Relaxed surfaces of MgAg2Cd (Fm-3m)

Miller indices refer to the conventional cell with roughly a = 6.7 Å. A slab's termination, or an adsorbate's site, needn't be the most stable one. Unless it was free, the lattice is the bulk crystal's, which may come from another functional.

A (110) slab (14 Ag, 7 Cd and 7 Mg atoms), relaxed in r2SCAN:
28
Lattice="4.6952 0 0 0 6.6401 0 0 0 28.4857" pbc="T T F"
Cd 0 3.32 7.131
Mg 0 0 7.161
Ag 2.348 1.684 7.282
Ag 2.348 4.956 7.282
Cd 2.348 0 9.563
Ag 0 1.658 9.557
Mg 2.348 3.32 9.581
Ag 0 4.982 9.557
Mg 0 0 11.903
Ag 2.348 1.656 11.908
Cd 0 3.32 11.892
Ag 2.348 4.984 11.908
Cd 2.348 0 14.243
Ag 0 1.663 14.243
Mg 2.348 3.32 14.243
Ag 0 4.977 14.243
Mg 0 0 16.582
Ag 2.348 1.656 16.578
Cd 0 3.32 16.594
Ag 2.348 4.984 16.578
Cd 2.348 0 18.923
Ag 0 1.658 18.929
Mg 2.348 3.32 18.905
Ag 0 4.982 18.929
Ag 2.348 1.684 21.204
Ag 2.348 4.956 21.204
Mg 0 0 21.325
Cd 0 3.32 21.355

A (331) slab (28 Ag, 14 Cd and 14 Mg atoms), relaxed in r2SCAN:
56
Lattice="4.6952 0 0 0 20.4661 0 0 0 25.0634" pbc="T T F"
Mg 0 20.36 7.471
Cd 0 17.074 7.929
Cd 2.348 6.874 8.008
Ag 2.348 18.634 7.96
Ag 0 8.373 8.064
Mg 2.348 3.783 8.414
Ag 0 5.365 8.52
Mg 0 14.007 8.463
Ag 2.348 15.592 8.552
Ag 0 2.379 9.017
Cd 2.348 0.734 9.059
Cd 0 10.937 9.114
Ag 2.348 12.585 9.145
Ag 2.348 9.271 9.727
Ag 0 19.288 9.956
Mg 0 7.397 10.567
Mg 2.348 17.588 10.575
Ag 2.348 5.762 10.669
Ag 0 15.995 10.651
Ag 2.348 2.701 11.11
Cd 0 4.284 11.211
Ag 0 12.937 11.169
Cd 2.348 14.533 11.27
Mg 0 1.178 11.685
Mg 2.348 11.393 11.744
Ag 2.348 20.073 11.745
Ag 0 9.828 11.836
Cd 2.348 8.079 12.532
Cd 0 18.312 12.532
Ag 0 6.33 13.228
Mg 2.348 4.764 13.319
Ag 2.348 16.551 13.318
Mg 0 14.979 13.379
Cd 2.348 1.624 13.794
Ag 0 3.22 13.894
Cd 0 11.874 13.852
Ag 2.348 13.456 13.953
Ag 0 0.163 14.412
Ag 2.348 10.396 14.394
Mg 0 8.761 14.496
Mg 2.348 19.036 14.489
Ag 0 17.336 15.108
Ag 2.348 6.887 15.337
Ag 2.348 3.572 15.918
Cd 0 5.221 15.95
Ag 0 13.778 16.046
Cd 2.348 15.423 16.005
Ag 2.348 0.566 16.512
Ag 0 10.792 16.543
Mg 0 2.151 16.601
Mg 2.348 12.375 16.649
Ag 0 7.785 16.999
Cd 2.348 9.284 17.055
Ag 2.348 17.99 17.103
Cd 0 19.549 17.135
Mg 0 16.263 17.593

A (311) slab (28 Ag, 14 Cd and 14 Mg atoms), relaxed in r2SCAN:
56
Lattice="8.1324 0 0 2.7108 8.9907 0 0 0 28.4144" pbc="T T F"
Cd 2.842 3.991 7.519
Ag 7.011 0.262 7.943
Ag 8.35 4.932 7.926
Mg 4.122 1.242 8.251
Mg 5.419 5.642 8.268
Ag 1.279 1.851 8.557
Ag 2.624 6.623 8.66
Cd 6.791 2.855 8.949
Cd 7.916 7.433 9.067
Ag 5.159 8.209 9.302
Ag 4.259 3.612 9.93
Mg 1.442 4.426 10.287
Mg 2.715 8.955 10.355
Ag 6.834 5.211 10.698
Ag 5.464 0.907 10.768
Cd 2.638 1.56 11.107
Cd 4.071 6.183 11.192
Ag 8.077 2.442 11.674
Ag 9.392 6.943 11.66
Mg 6.699 7.76 12.026
Mg 5.494 3.293 12.374
Ag 2.767 4.05 12.696
Ag 4.074 8.578 12.772
Cd 6.764 0.402 13.233
Cd 8.16 4.863 13.177
Ag 3.999 1.197 13.587
Ag 5.475 5.781 13.766
Mg 1.355 2.043 14.207
Mg 2.711 6.539 14.207
Ag 8.079 7.297 14.648
Ag 6.844 2.89 14.827
Cd 4.079 3.685 15.181
Cd 5.394 8.214 15.238
Ag 9.48 4.499 15.642
Ag 8.076 0.037 15.718
Mg 5.35 0.793 16.04
Mg 6.855 5.317 16.388
Ag 2.766 1.645 16.74
Ag 4.162 6.134 16.755
Cd 9.483 6.894 17.222
Cd 8.205 2.527 17.307
Ag 5.38 3.18 17.646
Ag 6.72 7.867 17.717
Mg 2.707 4.122 18.059
Mg 3.979 8.651 18.127
Ag 6.585 0.475 18.484
Ag 8.395 4.868 19.113
Cd 5.638 5.645 19.348
Cd 4.052 1.231 19.465
Ag 2.797 6.454 19.754
Ag 1.432 2.236 19.857
Mg 8.135 7.435 20.147
Mg 6.721 2.845 20.163
Ag 3.832 3.825 20.472
Ag 5.204 8.145 20.488
Cd 8.001 0.095 20.895

A (111) slab (16 Ag, 8 Cd and 8 Mg atoms), relaxed in r2SCAN with the first 14 atoms held:
32
Lattice="4.6952 0 0 0 8.1324 0 0 0 29.7346" pbc="T T F"
Mg 0 2.711 11.992
Mg 2.348 6.777 11.992
Ag 2.348 1.355 12.95
Ag 0 5.422 12.95
Cd 0 0 13.909
Cd 2.348 4.066 13.909
Ag 0 2.711 14.867
Ag 2.348 6.777 14.867
Mg 2.348 1.355 15.826
Mg 0 5.422 15.826
Ag 0 0 16.784
Ag 2.348 4.066 16.784
Cd 0 2.711 17.743
Cd 2.348 6.777 17.743
Ag 0 5.374 7.532
Mg 2.348 3.884 8.109
Mg 0 0.031 8.26
Ag 2.348 6.64 8.916
Ag 0 2.749 9.113
Cd 2.348 1.279 9.882
Cd 0 5.452 10.225
Ag 2.348 3.996 11.007
Ag 0 0.06 11.08
Ag 2.348 1.327 18.619
Ag 0 5.472 18.696
Mg 2.348 4.068 19.501
Mg 0 0.051 19.777
Ag 2.348 6.765 20.628
Ag 0 2.843 20.744
Cd 2.348 1.338 21.48
Cd 0 5.601 21.645
Ag 2.348 4.103 22.148
